Relaxed structures from a DFT study of these cases:
- the Si-Si pair (Si on Cu's site) in Cu (Fm-3m); 108-site supercell
- Si on Cu's site in Cu (Fm-3m); 108-site supercell

They can include metastable forms, forms that only their symmetry keeps from distorting, and reference structures, such as a clean host or a free molecule. Many lattices were held, and may come from another functional. Learned potentials proposed many of the starting structures, and made any amorphous part.

A supercell with Si in place of Cu and Si in place of Cu (106 Cu and 2 Si atoms), relaxed in r2SCAN:
108
Lattice="0 0 10.7158 10.7158 0 0 0 10.7158 0" pbc="T T T"
Cu 3.545 0.01 0
Si 7.075 0.069 0
Cu 1.787 1.795 0
Cu 5.339 1.805 0
Cu 8.923 1.809 0
Cu 0.009 3.573 0
Cu 3.567 3.577 0
Cu 7.134 3.599 0
Cu 8.939 5.331 0
Cu 1.791 5.353 0
Cu 5.349 5.357 0
Cu 0.019 7.125 0
Cu 3.571 7.135 0
Cu 7.151 7.121 0
Cu 1.813 8.92 0
Cu 5.335 8.937 0
Si 8.999 8.861 0
Cu 0.023 10.709 0
Cu 7.156 8.941 1.745
Cu 8.918 10.704 1.745
Cu 1.789 0.003 1.799
Cu 5.356 0.003 1.788
Cu 0 1.786 1.788
Cu 3.57 1.793 1.796
Cu 7.141 1.788 1.788
Cu 1.788 3.574 1.794
Cu 5.351 3.574 1.796
Cu 8.933 3.575 1.799
Cu 0.007 5.356 1.796
Cu 3.57 5.356 1.794
Cu 7.141 5.355 1.799
Cu 1.788 7.137 1.796
Cu 5.358 7.144 1.788
Cu 8.933 7.142 1.788
Cu 0.002 8.927 1.788
Cu 3.569 8.927 1.799
Cu 3.573 0.001 3.578
Cu 10.713 0.002 3.566
Cu 1.786 1.79 3.579
Cu 5.354 1.789 3.578
Cu 8.932 1.783 3.566
Cu 0.004 3.572 3.579
Cu 3.569 3.575 3.581
Cu 7.143 3.571 3.578
Cu 1.789 5.355 3.581
Cu 5.354 5.357 3.579
Cu 8.931 5.359 3.578
Cu 0.003 7.14 3.578
Cu 3.571 7.14 3.579
Cu 7.142 7.147 3.566
Cu 1.785 8.929 3.578
Cu 5.361 8.928 3.566
Cu 8.928 8.932 3.588
Cu 7.146 10.714 3.588
Cu 1.785 0.003 5.358
Cu 8.938 0.008 5.358
Cu 0.002 1.788 5.358
Cu 3.569 1.789 5.358
Cu 7.145 1.794 5.358
Cu 1.787 3.573 5.358
Cu 5.355 3.575 5.358
Cu 8.933 3.571 5.358
Cu 0.003 5.354 5.358
Cu 3.571 5.357 5.358
Cu 7.141 5.359 5.358
Cu 1.789 7.141 5.358
Cu 5.356 7.141 5.358
Cu 8.929 7.136 5.358
Cu 0.008 8.931 5.358
Cu 3.573 8.927 5.358
Cu 7.136 8.922 5.358
Cu 5.35 10.715 5.358
Cu 3.573 0.001 7.138
Cu 10.713 0.002 7.15
Cu 1.786 1.79 7.137
Cu 5.354 1.789 7.138
Cu 8.932 1.783 7.15
Cu 0.004 3.572 7.137
Cu 3.569 3.575 7.135
Cu 7.143 3.571 7.138
Cu 1.789 5.355 7.135
Cu 5.354 5.357 7.137
Cu 8.931 5.359 7.138
Cu 0.003 7.14 7.138
Cu 3.571 7.14 7.137
Cu 7.142 7.147 7.15
Cu 1.785 8.929 7.138
Cu 5.361 8.928 7.15
Cu 8.928 8.932 7.128
Cu 7.146 10.714 7.128
Cu 1.789 0.003 8.917
Cu 5.356 0.003 8.928
Cu 0 1.786 8.928
Cu 3.57 1.793 8.92
Cu 7.141 1.788 8.928
Cu 1.788 3.574 8.922
Cu 5.351 3.574 8.92
Cu 8.933 3.575 8.917
Cu 0.007 5.356 8.92
Cu 3.57 5.356 8.922
Cu 7.141 5.355 8.917
Cu 1.788 7.137 8.92
Cu 5.358 7.144 8.928
Cu 8.933 7.142 8.928
Cu 0.002 8.927 8.928
Cu 3.569 8.927 8.917
Cu 7.156 8.941 8.97
Cu 8.918 10.704 8.97

A supercell with Si in place of Cu and Si in place of Cu (106 Cu and 2 Si atoms), relaxed in r2SCAN:
108
Lattice="0 0 10.7158 10.7158 0 0 0 10.7158 0" pbc="T T T"
Cu 0 0 0
Si 3.53 0 0
Si 7.186 0 0
Cu 1.782 1.79 0
Cu 5.358 1.774 0
Cu 8.933 1.79 0
Cu 0 3.573 0
Cu 3.572 3.593 0
Cu 7.144 3.593 0
Cu 1.778 5.358 0
Cu 5.358 5.358 0
Cu 8.938 5.358 0
Cu 0 7.143 0
Cu 3.572 7.123 0
Cu 7.144 7.123 0
Cu 1.782 8.926 0
Cu 5.358 8.942 0
Cu 8.933 8.926 0
Cu 1.782 0 1.79
Cu 5.358 0 1.774
Cu 8.933 0 1.79
Cu 0 1.795 1.795
Cu 3.572 1.779 1.779
Cu 7.144 1.779 1.779
Cu 1.785 3.575 1.791
Cu 5.358 3.569 1.789
Cu 8.931 3.575 1.791
Cu 0 5.358 1.792
Cu 3.571 5.358 1.798
Cu 7.145 5.358 1.798
Cu 1.785 7.141 1.791
Cu 5.358 7.147 1.789
Cu 8.931 7.141 1.791
Cu 0 8.921 1.795
Cu 3.572 8.937 1.779
Cu 7.144 8.937 1.779
Cu 0 0 3.573
Cu 3.572 0 3.593
Cu 7.144 0 3.593
Cu 1.785 1.791 3.575
Cu 5.358 1.789 3.569
Cu 8.931 1.791 3.575
Cu 0 3.579 3.579
Cu 3.571 3.572 3.572
Cu 7.145 3.572 3.572
Cu 1.785 5.358 3.578
Cu 5.358 5.358 3.577
Cu 8.93 5.358 3.578
Cu 0 7.137 3.579
Cu 3.571 7.144 3.572
Cu 7.145 7.144 3.572
Cu 1.785 8.924 3.575
Cu 5.358 8.927 3.569
Cu 8.931 8.924 3.575
Cu 1.778 0 5.358
Cu 5.358 0 5.358
Cu 8.938 0 5.358
Cu 0 1.792 5.358
Cu 3.571 1.798 5.358
Cu 7.145 1.798 5.358
Cu 1.785 3.578 5.358
Cu 5.358 3.577 5.358
Cu 8.93 3.578 5.358
Cu 0 5.358 5.358
Cu 3.57 5.358 5.358
Cu 7.146 5.358 5.358
Cu 1.785 7.138 5.358
Cu 5.358 7.139 5.358
Cu 8.93 7.138 5.358
Cu 0 8.923 5.358
Cu 3.571 8.918 5.358
Cu 7.145 8.918 5.358
Cu 0 0 7.143
Cu 3.572 0 7.123
Cu 7.144 0 7.123
Cu 1.785 1.791 7.141
Cu 5.358 1.789 7.147
Cu 8.931 1.791 7.141
Cu 0 3.579 7.137
Cu 3.571 3.572 7.144
Cu 7.145 3.572 7.144
Cu 1.785 5.358 7.138
Cu 5.358 5.358 7.139
Cu 8.93 5.358 7.138
Cu 0 7.137 7.137
Cu 3.571 7.144 7.144
Cu 7.145 7.144 7.144
Cu 1.785 8.924 7.141
Cu 5.358 8.927 7.147
Cu 8.931 8.924 7.141
Cu 1.782 0 8.926
Cu 5.358 0 8.942
Cu 8.933 0 8.926
Cu 0 1.795 8.921
Cu 3.572 1.779 8.937
Cu 7.144 1.779 8.937
Cu 1.785 3.575 8.924
Cu 5.358 3.569 8.927
Cu 8.931 3.575 8.924
Cu 0 5.358 8.923
Cu 3.571 5.358 8.918
Cu 7.145 5.358 8.918
Cu 1.785 7.141 8.924
Cu 5.358 7.147 8.927
Cu 8.931 7.141 8.924
Cu 0 8.921 8.921
Cu 3.572 8.937 8.937
Cu 7.144 8.937 8.937

A supercell with Si in place of Cu and Si in place of Cu (106 Cu and 2 Si atoms), relaxed in r2SCAN:
108
Lattice="0 0 10.7158 10.7158 0 0 0 10.7158 0" pbc="T T T"
Cu 3.554 -0.001 0
Cu 1.79 1.796 0.003
Cu 8.92 1.777 0.026
Cu 0.003 3.575 0.004
Cu 3.576 3.575 0.003
Cu 7.141 3.598 0.002
Cu 1.791 5.363 0.004
Cu 5.347 5.365 0.002
Cu 8.94 5.361 0.003
Cu 0.003 7.148 0.003
Cu 3.577 7.149 0.001
Cu 7.143 7.126 0
Cu 1.793 8.919 0.002
Cu 0.027 10.713 0.002
Si 7.133 10.705 0.002
Cu 5.36 -0.001 1.786
Cu 0.01 1.788 1.789
Cu 3.576 1.789 1.789
Cu 7.134 1.781 1.783
Cu 1.792 3.578 1.788
Cu 5.353 3.576 1.788
Cu 8.932 3.582 1.789
Cu 0.007 5.364 1.788
Cu 3.571 5.364 1.788
Cu 7.141 5.365 1.795
Cu 1.792 7.143 1.788
Cu 5.355 7.149 1.787
Cu 8.933 7.148 1.789
Cu 0.004 8.925 1.788
Cu 3.577 8.927 1.787
Cu 7.143 8.932 1.786
Cu 1.793 10.713 1.795
Cu 8.925 10.706 1.783
Cu 8.931 1.787 3.546
Cu 1.786 1.789 3.574
Cu 5.355 1.791 3.574
Cu 0.006 3.578 3.573
Cu 3.568 3.578 3.572
Cu 7.139 3.574 3.57
Cu 1.789 5.361 3.571
Cu 5.352 5.362 3.572
Cu 8.933 5.358 3.574
Cu 0.006 7.14 3.572
Cu 3.569 7.141 3.573
Cu 7.141 7.144 3.57
Cu 1.79 8.924 3.572
Cu 5.352 8.924 3.571
Cu 8.935 8.927 3.574
Cu 0.003 10.711 3.57
Cu 3.572 10.713 3.57
Cu 7.142 10.714 3.597
Cu 3.565 1.789 5.349
Cu 8.933 7.137 5.349
Cu 8.94 0.005 5.361
Cu 7.149 1.796 5.361
Cu 10.713 1.787 5.358
Cu 1.781 3.575 5.357
Cu 5.354 3.577 5.356
Cu 8.931 3.569 5.358
Cu 0.003 5.353 5.357
Cu 3.566 5.359 5.356
Cu 7.141 5.354 5.355
Cu 1.787 7.138 5.356
Cu 5.351 7.138 5.356
Cu 0.005 8.926 5.356
Cu 3.566 8.923 5.356
Cu 7.142 8.92 5.355
Cu 1.782 10.712 5.355
Cu 5.348 10.714 5.355
Cu 7.153 0.009 7.118
Cu 10.706 0.004 7.145
Cu 1.804 1.787 7.144
Cu 5.331 1.788 7.142
Si 8.941 1.797 7.141
Cu 3.565 3.583 7.142
Cu 7.148 3.562 7.145
Cu 10.709 3.566 7.147
Cu 1.781 5.353 7.143
Cu 5.355 5.354 7.141
Cu 8.931 5.376 7.144
Cu 0.011 7.137 7.142
Cu 3.567 7.138 7.139
Cu 7.134 7.14 7.141
Cu 1.782 8.927 7.141
Cu 5.355 8.927 7.139
Cu 8.932 8.903 7.142
Cu 3.568 10.706 7.141
Cu 5.363 -0.001 8.927
Cu 8.925 0.004 8.93
Cu 3.571 1.789 8.937
Cu 7.148 1.782 8.93
Cu 10.71 1.787 8.932
Cu 1.785 3.577 8.934
Cu 5.356 3.574 8.93
Cu 8.931 3.566 8.932
Cu 0.005 5.357 8.934
Cu 3.569 5.361 8.93
Cu 7.141 5.358 8.923
Cu 1.789 7.141 8.93
Cu 5.353 7.145 8.926
Cu 8.932 7.143 8.937
Cu 0.002 8.928 8.93
Cu 3.573 8.925 8.926
Cu 7.143 8.935 8.927
Cu 1.787 10.713 8.923
Cu 5.368 1.782 10.714
Cu 5.364 8.936 10.713
Cu 8.926 8.94 10.714

A supercell with Si in place of Cu and Si in place of Cu (106 Cu and 2 Si atoms), relaxed in r2SCAN:
108
Lattice="0 0 10.7158 10.7158 0 0 0 10.7158 0" pbc="T T T"
Cu 0.021 0.021 0
Si 7.135 0.009 0
Cu 1.795 1.795 0
Cu 5.36 1.784 0
Cu 8.916 1.782 0
Cu 10.714 3.548 0
Cu 3.572 3.572 0
Cu 7.145 3.596 0
Cu 5.348 5.348 0
Cu 1.784 5.36 0
Cu 8.944 5.362 0
Si 0.009 7.135 0
Cu 3.596 7.145 0
Cu 7.123 7.123 0
Cu 1.782 8.916 0
Cu 5.362 8.944 0
Cu 8.93 8.93 0
Cu 3.548 10.714 0
Cu 1.788 -0.001 1.798
Cu 5.363 0.002 1.785
Cu -0.001 1.788 1.798
Cu 3.575 1.788 1.791
Cu 7.142 1.781 1.785
Cu 1.788 3.575 1.791
Cu 5.356 3.568 1.791
Cu 8.93 3.572 1.791
Cu 0.002 5.363 1.785
Cu 3.568 5.356 1.791
Cu 7.145 5.356 1.798
Cu 1.781 7.142 1.785
Cu 5.356 7.145 1.798
Cu 8.937 7.145 1.781
Cu 3.572 8.93 1.791
Cu 7.145 8.937 1.781
Cu 10.714 8.923 1.781
Cu 8.923 10.714 1.781
Cu -0.001 -0.001 3.568
Cu 3.576 0.003 3.574
Cu 7.142 0.002 3.598
Cu 1.788 1.788 3.577
Cu 5.355 1.789 3.574
Cu 8.93 1.788 3.574
Cu 0.003 3.576 3.574
Cu 3.572 3.572 3.577
Cu 7.141 3.568 3.574
Cu 1.789 5.355 3.574
Cu 5.356 5.356 3.577
Cu 8.929 5.356 3.574
Cu 0.002 7.142 3.598
Cu 3.568 7.141 3.574
Cu 7.145 7.145 3.568
Cu 1.788 8.93 3.574
Cu 5.356 8.929 3.574
Cu 8.93 8.93 3.572
Cu 1.788 0.003 5.358
Cu 5.348 0.002 5.358
Cu 8.938 0.003 5.358
Cu 0.003 1.788 5.358
Cu 3.571 1.788 5.358
Cu 7.142 1.796 5.358
Cu 1.788 3.571 5.358
Cu 5.356 3.573 5.358
Cu 8.93 3.572 5.358
Cu 0.002 5.348 5.358
Cu 3.573 5.356 5.358
Cu 7.141 5.356 5.358
Cu 1.796 7.142 5.358
Cu 5.356 7.141 5.358
Cu 8.922 7.141 5.358
Cu 0.003 8.938 5.358
Cu 3.572 8.93 5.358
Cu 7.141 8.922 5.358
Cu -0.001 -0.001 7.148
Cu 3.576 0.003 7.142
Cu 7.142 0.002 7.118
Cu 1.788 1.788 7.138
Cu 5.355 1.789 7.142
Cu 8.93 1.788 7.142
Cu 0.003 3.576 7.142
Cu 3.572 3.572 7.139
Cu 7.141 3.568 7.142
Cu 1.789 5.355 7.142
Cu 5.356 5.356 7.138
Cu 8.929 5.356 7.142
Cu 0.002 7.142 7.118
Cu 3.568 7.141 7.142
Cu 7.145 7.145 7.148
Cu 1.788 8.93 7.142
Cu 5.356 8.929 7.142
Cu 8.93 8.93 7.144
Cu 1.788 -0.001 8.918
Cu 5.363 0.002 8.931
Cu -0.001 1.788 8.918
Cu 3.575 1.788 8.925
Cu 7.142 1.781 8.931
Cu 1.788 3.575 8.925
Cu 5.356 3.568 8.925
Cu 8.93 3.572 8.925
Cu 0.002 5.363 8.931
Cu 3.568 5.356 8.925
Cu 7.145 5.356 8.918
Cu 1.781 7.142 8.931
Cu 5.356 7.145 8.918
Cu 8.937 7.145 8.935
Cu 3.572 8.93 8.925
Cu 7.145 8.937 8.935
Cu 10.714 8.923 8.935
Cu 8.923 10.714 8.935
